Relaxed structures from a DFT study of interstitial H in amorphous In-Ga-Zn oxide (In:Ga:Zn = 5:1:6)

They can include metastable forms and reference structures, such as a clean host or a free molecule. Learned potentials proposed many of the starting structures, and made any amorphous part.

A periodic cell (Ga6HIn30O90Zn36, charge +1), relaxed in r2SCAN:
163
Lattice="12.7285 0 0 0 12.7285 0 0 0 12.7285" pbc="T T T"
O 8.317 2.984 0.068
O 5.288 7.102 0.184
Ga 12.501 7.246 0.244
In 4.773 4.998 0.346
O 0.135 5.406 0.336
O 8.25 5.904 0.326
O 11.741 2.388 0.442
Zn 11.281 4.309 0.418
In 7.13 10.46 0.493
Zn 3.999 1.194 0.9
Zn 9.311 7.344 0.953
O 11.931 9.953 0.993
O 2.767 5.62 1.116
O 3.404 8.959 1.178
O 2.106 1.151 1.331
In 10.805 11.732 1.328
O 9.767 0.845 1.49
Zn 1.353 12.039 1.493
O 5.814 1.485 1.602
O 9.052 10.52 1.556
In 8.259 4.334 1.808
Zn 5.184 8.316 1.77
O 0.516 7.7 1.899
In 7.747 0.678 1.972
O 10.319 4.148 2.102
O 6.028 4.56 2.053
O 12.378 0.113 2.285
In 1.036 5.551 2.328
O 6.509 9.613 2.329
Zn 1.912 8.968 2.435
In 11.261 2.113 2.521
O 9.977 7.897 2.675
Zn 11.778 8.848 2.755
O 0.306 3.375 2.914
Zn 8.429 9.127 2.887
O 1.521 10.817 3.003
O 7.888 2.631 3.056
H 9.751 10.772 3.094
In 1.872 2.031 3.259
O 5.105 7.157 3.327
In 5.726 2.758 3.366
Ga 6.242 5.759 3.503
O 8.077 5.811 3.451
O 3.655 2.986 3.559
O 7.747 12.243 3.647
O 12.126 6.116 3.7
O 10.519 10.999 3.677
O 4.617 12.1 3.835
Zn 0.009 11.991 4.01
In 10.068 6.211 4.096
O 1.86 5.574 4.234
In 6.351 10.789 4.24
O 2.321 8.447 4.323
O 10.496 1.454 4.41
In 3.026 10.977 4.441
Zn 9.174 2.936 4.503
Zn 9.383 12.608 4.548
O 1.644 0.383 4.554
Ga 4.04 7.848 4.667
O 5.515 4.638 4.803
Zn 0.729 7.268 4.809
O 12.312 8.975 4.756
O 8.155 9.503 4.778
In 12.659 4.386 4.885
O 4.704 9.545 4.967
O 6.038 1.722 5.125
O 10.586 4.315 5.119
In 3.302 4.419 5.079
O 1.462 3.015 5.441
Zn 4.844 0.333 5.521
In 10.405 9.86 5.558
O 9.982 7.585 5.789
O 12.194 11.558 5.813
O 4.056 6.632 6.043
O 8.286 3.459 6.136
Ga 1.641 1.302 6.171
Zn 8.106 8.213 6.243
O 5.971 11.553 6.298
O 9.51 11.75 6.336
O 0.197 5.995 6.42
In 0.687 9.996 6.441
Ga 6.997 2.272 6.548
O 2.647 11.001 6.548
O 3.432 1.067 6.763
In 5.695 5.298 6.8
Zn 10.065 3.662 6.929
Zn 4.72 10.212 6.94
In 11.19 0.247 7.126
O 7.355 6.62 7.078
O 3.226 4.346 7.202
In 11.39 7.117 7.32
Zn 3.08 7.61 7.445
O 0.432 1.032 7.502
O 11.399 9.292 7.478
In 7.694 11.563 7.518
O 5.839 3.3 7.554
Zn 1.421 5.08 7.619
O 1.396 8.546 7.636
O 7.574 0.922 7.669
O 7.792 9.466 7.734
Zn 3.999 2.595 7.774
O 10.406 2.039 7.924
O 10.299 5.327 7.992
O 4.593 8.672 8.017
Zn 3.225 12.252 8.106
Zn 8.385 5.62 8.432
Zn 6.243 7.695 8.391
O 0.426 3.86 8.798
O 5.577 5.813 8.844
O 2.199 6.454 8.863
O 10.976 11.867 8.901
O 4.644 11.362 9.09
In 8.673 1.808 9.169
Ga 11.232 10.082 9.171
In 0.847 1.933 9.416
O 8.134 3.831 9.352
O 2.548 0.72 9.475
In 3.724 5.232 9.463
O 11.938 6.964 9.46
O 4.141 3.209 9.611
Zn 6.137 3.564 9.595
In 11.583 4.847 9.601
In 1.215 8.182 9.732
Zn 8.016 9.572 9.7
O 7.633 11.545 9.81
Zn 4.704 9.517 9.87
O 6.433 8.517 10.149
O 8.548 6.494 10.25
O 9.887 9.278 10.171
O 0.049 9.907 10.179
O 6.6 1.579 10.441
Zn 10.271 7.38 10.492
Zn 11.345 12.625 10.628
In 5.713 12.322 10.661
O 9.742 1.135 10.79
O 3.143 8.926 10.825
O 0.298 0.643 11.036
Zn 3.46 2.191 11.059
Zn 2.166 12.454 11.082
O 10.592 4.407 11.31
In 8.495 4.597 11.327
Zn 8.704 12.249 11.298
O 1.639 2.97 11.378
O 3.353 5.625 11.419
O 6.314 4.501 11.504
In 6.985 7.196 11.657
O 4.018 0.4 11.794
O 1.031 7.945 11.879
O 5.421 10.581 11.958
O 10.412 11.488 11.954
Zn 0.346 9.961 12.112
In 6.338 2.369 12.35
Zn 1.871 4.629 12.273
Zn 10.062 9.576 12.296
In 3.098 7.467 12.4
O 10.812 7.617 12.403
Zn 3.587 10.317 12.414
Zn 9.957 1.908 12.521
O 8.183 8.718 12.543
O 1.836 11.198 12.508
Zn 0.73 1.792 12.644
O 4.319 2.983 12.713
O 7.369 12.519 12.714

A periodic cell (Ga6HIn30O90Zn36, charge +1), relaxed in HSE06:
163
Lattice="12.7285 0 0 0 12.7285 0 0 0 12.7285" pbc="T T T"
O 7.383 12.525 0.022
O 8.306 3.001 0.064
O 5.311 7.097 0.175
Ga 12.513 7.234 0.234
In 4.792 5 0.335
O 0.142 5.399 0.35
O 8.236 5.916 0.324
O 11.726 2.381 0.426
Zn 11.283 4.303 0.401
In 7.149 10.485 0.523
Zn 3.991 1.206 0.897
Zn 9.328 7.342 0.947
O 11.879 9.933 0.949
O 2.776 5.629 1.116
O 3.412 8.938 1.175
O 2.095 1.152 1.344
In 10.78 11.73 1.304
O 9.757 0.847 1.479
Zn 1.352 12.038 1.501
O 5.817 1.491 1.606
O 9.036 10.572 1.634
In 8.257 4.338 1.802
Zn 5.196 8.308 1.774
O 0.512 7.708 1.888
In 7.75 0.683 1.996
O 10.306 4.128 2.079
O 6.025 4.567 2.056
O 12.354 0.076 2.26
In 1.043 5.566 2.319
O 6.506 9.627 2.331
Zn 1.933 8.954 2.448
In 11.254 2.106 2.494
O 9.962 7.89 2.682
Zn 11.763 8.829 2.747
O 0.297 3.359 2.904
Zn 8.433 9.145 2.914
O 7.872 2.643 3.045
O 1.541 10.81 3.012
H 9.779 10.783 3.102
In 1.865 2.04 3.258
O 5.143 7.171 3.346
In 5.723 2.762 3.359
Ga 6.251 5.752 3.51
O 8.086 5.789 3.458
O 3.654 2.972 3.561
O 12.123 6.114 3.684
O 10.529 10.984 3.716
O 7.728 12.277 3.682
O 4.628 12.117 3.846
Zn 12.718 11.981 4.005
In 10.07 6.214 4.102
O 1.847 5.535 4.218
In 6.35 10.799 4.241
O 2.32 8.398 4.314
O 10.485 1.46 4.362
In 3.027 11.027 4.436
O 1.625 0.393 4.54
Zn 9.176 2.943 4.482
Zn 9.396 12.597 4.558
Ga 4.048 7.857 4.662
O 5.499 4.654 4.808
Zn 0.725 7.252 4.805
O 12.315 8.971 4.766
O 8.143 9.511 4.796
In 12.661 4.384 4.854
O 4.68 9.569 4.94
O 6.023 1.765 5.136
O 10.601 4.324 5.107
In 3.297 4.405 5.059
O 1.446 3.011 5.429
Zn 4.87 0.346 5.531
In 10.414 9.854 5.576
O 9.981 7.58 5.79
O 12.218 11.547 5.832
O 4.062 6.658 6.044
O 8.313 3.437 6.134
Ga 1.635 1.304 6.16
Zn 8.104 8.216 6.261
O 5.976 11.553 6.303
O 0.189 5.989 6.416
In 0.698 9.973 6.43
O 9.53 11.751 6.356
O 2.642 11.004 6.525
Ga 7 2.292 6.552
O 3.424 1.072 6.758
In 5.663 5.318 6.802
Zn 10.09 3.65 6.909
Zn 4.699 10.214 6.911
O 7.34 6.617 7.09
In 11.22 0.215 7.151
O 3.223 4.353 7.162
In 11.379 7.092 7.311
O 0.44 1.041 7.502
Zn 3.097 7.614 7.462
O 11.405 9.264 7.476
In 7.698 11.577 7.51
O 5.848 3.324 7.556
Zn 1.415 5.069 7.623
O 7.573 0.936 7.675
Zn 4.002 2.619 7.748
O 1.425 8.575 7.662
O 7.818 9.494 7.733
O 10.424 2.015 7.901
O 10.291 5.311 7.992
O 4.609 8.691 8.013
Zn 3.219 12.27 8.109
Zn 8.372 5.599 8.434
Zn 6.239 7.692 8.414
O 0.414 3.852 8.817
O 5.542 5.834 8.83
O 2.205 6.444 8.865
O 11.014 11.84 8.908
In 8.709 1.82 9.136
O 4.616 11.374 9.117
Ga 11.248 10.054 9.166
In 0.851 1.932 9.417
O 8.13 3.811 9.364
O 11.928 6.941 9.441
O 2.537 0.731 9.478
In 3.727 5.236 9.482
O 4.122 3.221 9.593
Zn 6.13 3.504 9.606
In 11.57 4.837 9.595
In 1.218 8.164 9.732
Zn 8.023 9.597 9.689
O 7.617 11.558 9.801
Zn 4.7 9.521 9.859
O 6.445 8.533 10.16
O 9.896 9.262 10.162
O 0.048 9.866 10.186
O 8.527 6.49 10.257
O 6.562 1.56 10.474
Zn 10.266 7.36 10.487
Zn 11.33 12.62 10.635
In 5.692 12.319 10.67
O 9.729 1.144 10.771
O 3.157 8.913 10.838
O 0.289 0.649 11.023
Zn 3.467 2.201 11.056
Zn 2.162 12.463 11.091
O 10.57 4.43 11.296
In 8.47 4.603 11.329
Zn 8.671 12.278 11.291
O 1.643 2.97 11.385
O 3.365 5.627 11.428
O 6.306 4.461 11.503
In 7.015 7.25 11.679
O 4.001 0.405 11.799
O 1.047 7.918 11.871
O 10.375 11.496 11.949
O 5.441 10.608 11.99
Zn 0.377 9.943 12.116
Zn 1.887 4.626 12.283
Zn 10.107 9.566 12.258
In 6.337 2.366 12.367
In 3.113 7.459 12.401
O 10.824 7.584 12.393
Zn 3.602 10.303 12.423
Zn 9.931 1.91 12.516
O 1.843 11.192 12.516
Zn 0.72 1.796 12.636
O 8.214 8.757 12.567
O 4.322 2.992 12.72

A periodic cell (Ga6HIn30O90Zn36, charge +1), relaxed in r2SCAN:
163
Lattice="12.7285 0 0 0 12.7285 0 0 0 12.7285" pbc="T T T"
O 4.28 3.06 0.021
O 7.634 12.423 0.048
O 8.315 3.003 0.067
O 5.227 7.13 0.224
Ga 12.451 7.302 0.296
O 11.731 2.359 0.427
Zn 11.293 4.28 0.432
O 0.095 5.446 0.354
O 8.299 5.894 0.36
In 4.677 5.073 0.453
In 7.069 10.331 0.454
Zn 4.013 1.2 0.884
Zn 9.212 7.439 1.022
O 2.712 5.661 1.146
O 12.049 10.021 1.068
O 3.366 8.997 1.179
O 2.118 1.132 1.314
O 9.061 10.418 1.289
O 9.763 0.83 1.527
O 5.856 1.504 1.535
In 10.764 11.673 1.46
Zn 1.29 12.011 1.48
In 8.291 4.346 1.833
Zn 5.15 8.36 1.807
O 0.49 7.707 1.942
In 7.761 0.745 2.056
O 10.338 4.102 2.115
O 6.023 4.562 2.054
O 12.382 0.139 2.308
O 6.37 9.742 2.297
In 0.989 5.565 2.352
In 11.274 2.091 2.526
Zn 1.891 8.976 2.457
O 10.013 7.941 2.7
Zn 11.79 8.943 2.814
O 0.312 3.356 2.914
Zn 8.861 9.601 3.019
O 1.499 10.819 3.025
O 7.879 2.657 3.089
In 1.851 1.978 3.247
O 5.107 7.162 3.338
In 5.717 2.762 3.379
Ga 6.249 5.769 3.507
O 8.082 5.781 3.482
O 3.647 2.93 3.567
O 10.634 10.871 3.619
O 7.816 12.127 3.566
O 12.114 6.096 3.728
O 4.627 12.166 3.839
Zn 12.626 11.902 4.009
In 10.064 6.25 4.099
In 6.322 10.768 4.199
O 1.842 5.527 4.25
O 2.3 8.39 4.315
O 10.483 1.4 4.405
In 3.004 11.082 4.425
Zn 9.49 12.452 4.442
Zn 9.192 2.895 4.54
O 1.621 0.351 4.569
Ga 4.021 7.855 4.665
O 5.491 4.63 4.785
Zn 0.734 7.241 4.829
O 12.359 8.946 4.846
O 8.142 9.543 4.799
In 12.643 4.363 4.888
O 4.645 9.575 4.942
O 6.102 1.702 5.122
O 10.578 4.302 5.131
In 3.279 4.367 5.083
Zn 4.873 0.347 5.547
O 1.451 3.002 5.454
In 10.467 9.878 5.576
O 9.979 7.595 5.803
O 12.203 11.555 5.884
O 4.04 6.63 6.043
Ga 1.635 1.292 6.171
O 8.311 3.423 6.177
Zn 8.111 8.215 6.219
O 5.977 11.541 6.282
O 9.51 11.75 6.328
O 0.184 5.994 6.433
In 0.713 9.993 6.46
O 2.647 11.017 6.543
Ga 7.008 2.257 6.584
O 3.442 1.096 6.757
In 5.66 5.317 6.773
Zn 10.092 3.648 6.947
Zn 4.69 10.217 6.913
In 11.172 0.244 7.146
O 7.348 6.598 7.071
O 3.224 4.33 7.224
In 11.39 7.131 7.327
Zn 3.055 7.599 7.444
O 0.429 1.028 7.512
O 5.846 3.329 7.541
O 11.38 9.29 7.516
In 7.702 11.53 7.488
Zn 1.421 5.079 7.592
O 1.408 8.571 7.683
O 7.74 9.421 7.742
O 7.496 0.903 7.761
Zn 4.025 2.591 7.826
O 10.386 2.026 7.955
O 10.318 5.319 8
O 4.586 8.654 7.976
Zn 3.143 12.265 8.067
Zn 6.254 7.713 8.347
Zn 8.425 5.63 8.417
O 0.436 3.875 8.79
O 5.53 5.805 8.846
O 2.158 6.457 8.868
O 10.917 11.877 8.934
O 4.558 11.308 9.017
In 8.659 1.793 9.215
Ga 11.197 10.089 9.193
O 2.583 0.776 9.447
In 0.852 1.956 9.399
O 8.121 3.816 9.409
Zn 6.155 3.907 9.531
In 3.655 5.233 9.488
O 11.913 6.998 9.481
In 11.619 4.886 9.61
O 4.251 3.24 9.662
Zn 7.951 9.496 9.717
In 1.18 8.198 9.759
Zn 4.648 9.453 9.825
O 7.592 11.479 9.797
O 8.554 6.48 10.233
O 6.358 8.452 10.154
O 9.836 9.303 10.194
O 0.023 9.934 10.185
Zn 10.248 7.407 10.539
In 5.591 12.304 10.512
Zn 11.415 12.628 10.646
O 9.752 1.089 10.8
O 6.709 1.353 10.752
O 3.109 8.943 10.831
O 0.343 0.679 11.016
Zn 3.446 2.25 11.074
Zn 8.869 12.059 11.116
Zn 2.179 12.495 11.074
O 10.647 4.403 11.309
O 1.633 3.016 11.379
In 8.579 4.622 11.359
O 3.31 5.657 11.443
O 6.324 4.681 11.514
In 6.896 7.067 11.639
O 3.994 0.453 11.763
O 0.985 7.96 11.898
O 5.402 10.685 11.937
O 10.53 11.479 11.973
Zn 0.299 10.017 12.113
H 7.106 0.294 12.209
In 6.285 2.608 12.342
Zn 1.803 4.685 12.278
Zn 10.004 9.591 12.321
In 3.042 7.506 12.422
O 10.767 7.681 12.443
Zn 3.575 10.341 12.418
Zn 9.933 1.836 12.541
O 8.069 8.61 12.476
O 1.831 11.227 12.484
Zn 0.741 1.808 12.649

A periodic cell (Ga6HIn30O90Zn36, charge +1), relaxed in HSE06:
163
Lattice="12.7285 0 0 0 12.7285 0 0 0 12.7285" pbc="T T T"
O 4.294 3.069 0.014
O 8.308 3.016 0.063
O 7.615 12.421 0.07
O 5.236 7.115 0.216
Ga 12.455 7.294 0.291
O 11.716 2.345 0.417
Zn 11.297 4.268 0.424
In 4.685 5.072 0.448
O 0.098 5.441 0.372
O 8.294 5.891 0.36
In 7.071 10.337 0.471
Zn 4.008 1.214 0.873
Zn 9.215 7.437 1.017
O 12.01 10.006 1.046
O 2.72 5.655 1.144
O 3.362 8.971 1.167
O 2.109 1.138 1.328
O 9.056 10.412 1.308
O 9.746 0.818 1.52
O 5.858 1.515 1.543
In 10.745 11.666 1.454
Zn 1.296 12.017 1.492
In 8.292 4.346 1.829
Zn 5.149 8.348 1.804
O 0.49 7.712 1.934
In 7.754 0.75 2.071
O 10.326 4.071 2.099
O 6.019 4.569 2.058
O 12.358 0.108 2.294
In 0.998 5.585 2.345
O 6.322 9.773 2.282
In 11.267 2.075 2.506
Zn 1.909 8.967 2.469
O 10.008 7.926 2.708
Zn 11.779 8.931 2.803
O 0.302 3.337 2.91
Zn 8.884 9.6 3.044
O 1.522 10.816 3.036
O 7.864 2.666 3.079
In 1.851 1.994 3.246
In 5.714 2.771 3.375
O 5.145 7.178 3.357
Ga 6.261 5.766 3.51
O 8.094 5.765 3.484
O 3.648 2.925 3.574
O 10.63 10.848 3.639
O 7.802 12.143 3.579
O 12.114 6.095 3.715
O 4.636 12.172 3.852
Zn 12.63 11.897 4.008
In 10.069 6.255 4.107
O 1.833 5.496 4.235
In 6.318 10.766 4.192
O 2.309 8.343 4.301
O 10.47 1.399 4.364
In 3.011 11.119 4.427
Zn 9.197 2.902 4.519
Zn 9.487 12.442 4.453
O 1.613 0.371 4.557
Ga 4.036 7.862 4.665
O 5.479 4.647 4.786
Zn 0.734 7.229 4.828
O 8.101 9.54 4.79
In 12.647 4.363 4.858
O 12.379 8.949 4.861
O 4.624 9.594 4.932
O 6.094 1.738 5.128
O 10.594 4.312 5.118
In 3.275 4.36 5.07
O 1.439 3.007 5.451
Zn 4.901 0.356 5.553
In 10.503 9.881 5.595
O 9.985 7.604 5.802
O 12.219 11.542 5.893
O 4.052 6.654 6.048
Ga 1.638 1.302 6.162
O 8.339 3.404 6.174
Zn 8.111 8.228 6.224
O 5.987 11.543 6.288
O 9.527 11.738 6.342
O 0.178 5.993 6.43
In 0.731 9.983 6.46
O 2.639 11.029 6.525
Ga 7.016 2.274 6.584
O 3.441 1.104 6.754
In 5.642 5.334 6.771
Zn 10.117 3.645 6.927
Zn 4.685 10.223 6.9
O 7.338 6.597 7.079
In 11.199 0.217 7.165
O 3.223 4.339 7.191
In 11.385 7.118 7.321
O 0.438 1.032 7.505
O 5.86 3.353 7.534
Zn 3.072 7.607 7.462
O 11.389 9.269 7.522
In 7.705 11.537 7.487
Zn 1.412 5.066 7.595
O 1.438 8.603 7.711
O 7.752 9.438 7.741
O 7.517 0.916 7.755
Zn 4.035 2.616 7.805
O 10.413 2.009 7.929
O 10.318 5.312 7.998
O 4.601 8.671 7.978
Zn 3.148 12.284 8.07
Zn 8.424 5.622 8.419
Zn 6.255 7.713 8.359
O 0.424 3.869 8.81
O 5.507 5.808 8.838
O 2.161 6.45 8.865
O 10.954 11.857 8.937
O 4.538 11.322 9.042
In 8.703 1.81 9.175
Ga 11.205 10.069 9.199
O 2.572 0.793 9.448
In 0.85 1.953 9.393
O 8.124 3.802 9.417
Zn 6.152 3.923 9.529
In 3.652 5.242 9.498
O 11.904 6.984 9.468
O 4.242 3.258 9.647
In 11.61 4.887 9.604
Zn 7.952 9.511 9.711
In 1.18 8.188 9.76
Zn 4.648 9.455 9.825
O 7.582 11.485 9.785
O 8.546 6.471 10.24
O 6.367 8.449 10.162
O 9.839 9.298 10.196
O 0.019 9.902 10.198
Zn 10.244 7.406 10.546
In 5.575 12.295 10.533
Zn 11.398 12.62 10.659
O 9.738 1.102 10.78
O 6.682 1.315 10.808
O 3.113 8.927 10.837
O 0.332 0.685 10.999
Zn 3.45 2.256 11.06
Zn 8.829 12.095 11.122
Zn 2.167 12.506 11.081
O 10.638 4.425 11.299
O 1.636 3.014 11.385
In 8.571 4.623 11.361
O 3.312 5.658 11.445
O 6.329 4.667 11.511
In 6.91 7.082 11.649
O 3.968 0.455 11.765
O 0.993 7.932 11.891
O 5.408 10.692 11.951
O 10.491 11.494 11.978
Zn 0.326 9.999 12.123
H 7.075 0.282 12.236
Zn 1.811 4.681 12.285
Zn 10.016 9.595 12.329
In 6.29 2.607 12.352
In 3.049 7.496 12.415
O 10.772 7.671 12.447
Zn 3.578 10.327 12.424
Zn 9.908 1.83 12.54
O 8.066 8.62 12.49
O 1.834 11.225 12.494
Zn 0.73 1.813 12.638

A periodic cell (Ga6HIn30O90Zn36, charge +1), relaxed in r2SCAN:
163
Lattice="12.7285 0 0 0 12.7285 0 0 0 12.7285" pbc="T T T"
O 7.713 8.42 0.046
O 7.357 12.653 0.001
O 8.241 2.953 0.058
O 5.198 7.093 0.237
Ga 12.464 7.305 0.292
O 11.731 2.37 0.438
Zn 11.271 4.295 0.433
In 4.78 4.973 0.368
O 0.085 5.453 0.352
O 8.375 5.809 0.382
In 7.016 10.565 0.473
Zn 3.985 1.197 0.926
H 7.241 8.161 0.854
Zn 9.357 7.27 1.026
O 11.971 9.997 0.957
O 2.732 5.573 1.132
O 3.344 8.987 1.159
O 9.043 10.379 1.155
O 2.106 1.171 1.333
O 9.741 0.84 1.537
In 10.753 11.706 1.463
Zn 1.332 12.056 1.506
O 5.762 1.405 1.73
In 8.264 4.293 1.837
Zn 5.099 8.357 1.803
O 0.474 7.726 1.95
In 7.739 0.715 2.087
O 10.323 4.067 2.117
O 6.029 4.558 2.082
O 12.374 0.131 2.3
In 1.005 5.555 2.347
O 6.351 9.746 2.251
Zn 1.876 8.984 2.425
In 11.28 2.1 2.534
O 10.028 7.939 2.684
Zn 11.782 8.97 2.823
O 0.311 3.389 2.929
Zn 8.871 9.61 2.957
O 1.488 10.826 3.013
O 7.87 2.623 3.108
In 1.861 2.034 3.273
O 5.128 7.17 3.34
In 5.695 2.788 3.409
Ga 6.266 5.772 3.514
O 8.098 5.78 3.475
O 7.867 12.027 3.524
O 3.629 3.011 3.598
O 10.628 10.793 3.551
O 12.118 6.103 3.728
O 4.581 12.049 3.858
Zn 12.695 11.949 4.021
In 10.066 6.252 4.106
O 1.867 5.628 4.244
In 6.335 10.727 4.21
O 2.374 8.497 4.305
O 10.491 1.382 4.406
In 3.02 10.874 4.445
Zn 9.511 12.435 4.428
Zn 9.2 2.887 4.538
O 1.581 0.409 4.563
Ga 4.061 7.833 4.689
O 5.515 4.651 4.814
Zn 0.757 7.272 4.828
O 8.152 9.512 4.756
In 12.64 4.395 4.911
O 12.403 8.955 4.867
O 4.74 9.511 5.028
O 6.064 1.669 5.111
O 10.57 4.306 5.124
In 3.283 4.454 5.114
Zn 4.82 0.313 5.509
O 1.449 3.058 5.482
In 10.486 9.866 5.566
O 10.014 7.616 5.797
O 12.196 11.557 5.863
O 8.281 3.435 6.148
O 4.041 6.614 6.059
Ga 1.625 1.327 6.169
Zn 8.13 8.224 6.198
O 6.002 11.557 6.269
O 9.538 11.734 6.296
O 0.199 5.994 6.451
In 0.699 10.021 6.52
Ga 6.989 2.248 6.55
O 2.643 11.007 6.552
O 3.426 1.093 6.747
In 5.722 5.296 6.809
Zn 10.054 3.684 6.939
Zn 4.744 10.248 6.967
In 11.182 0.264 7.13
O 7.382 6.629 7.055
O 3.226 4.35 7.239
In 11.407 7.138 7.34
O 0.439 1.036 7.521
Zn 3.072 7.606 7.466
In 7.731 11.553 7.46
O 5.848 3.297 7.558
Zn 1.42 5.078 7.645
O 11.368 9.302 7.55
O 7.581 0.902 7.673
O 1.393 8.547 7.682
O 7.795 9.458 7.736
Zn 4.006 2.6 7.794
O 10.405 2.055 7.924
O 10.303 5.344 7.997
O 4.582 8.679 8.007
Zn 3.171 12.272 8.067
Zn 6.271 7.764 8.31
Zn 8.394 5.648 8.449
O 0.428 3.879 8.84
O 5.577 5.883 8.827
O 2.19 6.459 8.89
O 10.937 11.898 8.922
O 4.611 11.338 9.008
In 8.669 1.824 9.16
Ga 11.195 10.117 9.225
In 0.883 1.958 9.414
O 8.126 3.848 9.376
O 2.597 0.754 9.465
In 3.741 5.261 9.471
O 11.915 6.984 9.498
O 4.178 3.243 9.627
Zn 6.15 3.583 9.636
In 11.569 4.863 9.617
Zn 7.998 9.588 9.704
In 1.188 8.173 9.763
O 7.638 11.557 9.829
Zn 4.678 9.495 9.856
O 6.427 8.519 10.126
O 0.032 9.918 10.193
O 8.565 6.506 10.255
O 9.849 9.343 10.299
O 6.587 1.601 10.382
Zn 10.248 7.415 10.524
In 5.684 12.336 10.509
Zn 11.353 12.705 10.631
O 9.714 1.177 10.796
O 3.133 8.915 10.84
O 0.334 0.671 11.011
Zn 3.509 2.248 11.091
Zn 2.211 12.511 11.085
O 10.598 4.381 11.32
Zn 8.736 12.247 11.316
O 1.685 2.977 11.417
In 8.51 4.587 11.36
O 6.311 4.84 11.43
O 3.332 5.607 11.432
In 6.749 6.966 11.46
O 4.085 0.446 11.783
O 1.011 7.965 11.913
O 5.405 10.637 11.861
O 10.477 11.623 11.997
Zn 0.405 10.021 12.102
Zn 1.818 4.657 12.285
In 6.399 2.026 12.409
In 3.068 7.444 12.426
O 10.772 7.694 12.43
Zn 10.274 9.68 12.353
Zn 3.589 10.309 12.392
O 1.875 11.259 12.505
Zn 0.722 1.797 12.64
Zn 9.931 1.881 12.558
O 4.509 2.953 12.692

A periodic cell (Ga6HIn30O90Zn36, charge +1), relaxed in HSE06:
163
Lattice="12.7285 0 0 0 12.7285 0 0 0 12.7285" pbc="T T T"
O 7.357 12.655 0.032
O 8.226 2.955 0.051
O 7.709 8.416 0.062
O 5.199 7.082 0.234
Ga 12.47 7.302 0.292
O 11.722 2.357 0.431
Zn 11.273 4.283 0.428
In 4.792 4.971 0.357
O 0.082 5.453 0.369
O 8.389 5.793 0.389
In 7.009 10.578 0.492
Zn 3.984 1.204 0.906
H 7.24 8.181 0.873
O 11.961 9.996 0.945
Zn 9.355 7.273 1.018
O 2.733 5.568 1.125
O 3.342 8.969 1.149
O 9.035 10.375 1.159
O 2.105 1.179 1.335
O 9.729 0.825 1.535
In 10.739 11.697 1.46
Zn 1.34 12.059 1.52
O 5.757 1.408 1.739
In 8.264 4.284 1.833
Zn 5.095 8.347 1.803
O 0.471 7.733 1.949
In 7.735 0.723 2.106
O 10.31 4.022 2.103
O 6.026 4.559 2.082
O 6.333 9.755 2.245
O 12.356 0.106 2.286
In 1.01 5.565 2.342
Zn 1.876 8.992 2.417
In 11.281 2.08 2.516
O 10.02 7.925 2.689
Zn 11.763 8.969 2.812
O 0.309 3.396 2.929
Zn 8.879 9.605 2.971
O 1.517 10.838 3.035
O 7.848 2.628 3.1
In 1.865 2.067 3.247
O 5.161 7.171 3.347
In 5.684 2.796 3.407
Ga 6.279 5.761 3.514
O 8.11 5.76 3.476
O 7.857 12.042 3.536
O 3.621 3.026 3.618
O 10.62 10.762 3.561
O 12.111 6.104 3.717
O 4.575 12.002 3.873
Zn 0.002 11.973 4.032
In 10.063 6.261 4.115
O 1.875 5.655 4.223
In 6.346 10.722 4.214
O 2.422 8.515 4.289
O 10.48 1.386 4.366
In 3.057 10.786 4.45
Zn 9.518 12.425 4.431
Zn 9.205 2.896 4.513
O 1.518 0.505 4.551
Ga 4.094 7.822 4.692
O 5.508 4.665 4.817
Zn 0.759 7.273 4.82
O 8.131 9.51 4.754
In 12.627 4.412 4.893
O 12.431 8.957 4.881
O 6.035 1.688 5.113
O 10.572 4.324 5.122
In 3.27 4.478 5.112
O 4.783 9.486 5.055
Zn 4.809 0.309 5.493
O 1.432 3.132 5.523
In 10.519 9.87 5.575
O 10.018 7.627 5.797
O 12.206 11.547 5.873
O 8.294 3.401 6.136
O 4.038 6.618 6.061
Ga 1.608 1.385 6.161
Zn 8.13 8.237 6.213
O 6.012 11.567 6.271
O 9.557 11.727 6.302
O 0.194 6.003 6.449
Ga 6.987 2.243 6.542
In 0.711 10.018 6.526
O 2.637 11.007 6.524
O 3.405 1.109 6.734
In 5.709 5.297 6.808
Zn 10.056 3.669 6.928
Zn 4.772 10.251 6.982
O 7.371 6.627 7.067
In 11.2 0.242 7.151
O 3.236 4.363 7.226
In 11.399 7.124 7.335
In 7.741 11.563 7.444
O 0.433 1.062 7.514
Zn 3.082 7.61 7.482
O 5.863 3.305 7.551
Zn 1.409 5.057 7.642
O 11.375 9.281 7.551
O 7.582 0.903 7.675
O 1.42 8.583 7.713
O 7.801 9.484 7.735
Zn 4.018 2.617 7.772
O 10.398 2.027 7.909
O 10.301 5.331 7.994
O 4.594 8.682 8.017
Zn 3.162 12.286 8.049
Zn 6.261 7.741 8.334
Zn 8.393 5.638 8.459
O 5.552 5.873 8.813
O 0.417 3.874 8.864
O 2.185 6.451 8.887
O 10.974 11.877 8.925
O 4.593 11.345 9.012
In 8.675 1.826 9.147
Ga 11.203 10.095 9.226
In 0.883 1.955 9.41
O 8.126 3.833 9.391
O 2.582 0.757 9.456
In 3.732 5.261 9.472
O 11.903 6.969 9.485
O 4.177 3.255 9.613
Zn 6.148 3.576 9.637
In 11.557 4.861 9.612
Zn 7.991 9.601 9.696
In 1.184 8.157 9.765
O 7.625 11.562 9.833
Zn 4.675 9.493 9.857
O 6.432 8.51 10.138
O 0.025 9.882 10.205
O 8.563 6.498 10.264
O 9.848 9.34 10.294
O 6.569 1.584 10.399
Zn 10.246 7.415 10.532
In 5.673 12.333 10.5
Zn 11.34 12.7 10.638
O 9.699 1.178 10.786
O 3.138 8.905 10.851
O 0.326 0.679 10.995
Zn 3.521 2.259 11.08
Zn 2.207 12.521 11.085
O 10.592 4.394 11.311
Zn 8.715 12.26 11.32
O 1.695 2.976 11.421
In 8.505 4.587 11.364
O 6.319 4.866 11.427
O 3.337 5.607 11.429
In 6.759 6.972 11.476
O 4.077 0.451 11.771
O 1.02 7.94 11.909
O 5.414 10.659 11.872
O 10.459 11.63 12.003
Zn 0.427 10.011 12.106
Zn 1.822 4.66 12.284
Zn 10.273 9.685 12.348
In 6.406 2.004 12.418
In 3.077 7.434 12.42
O 10.779 7.692 12.435
Zn 3.593 10.297 12.393
O 1.881 11.262 12.51
Zn 0.714 1.801 12.625
Zn 9.912 1.87 12.562
O 4.537 2.957 12.68
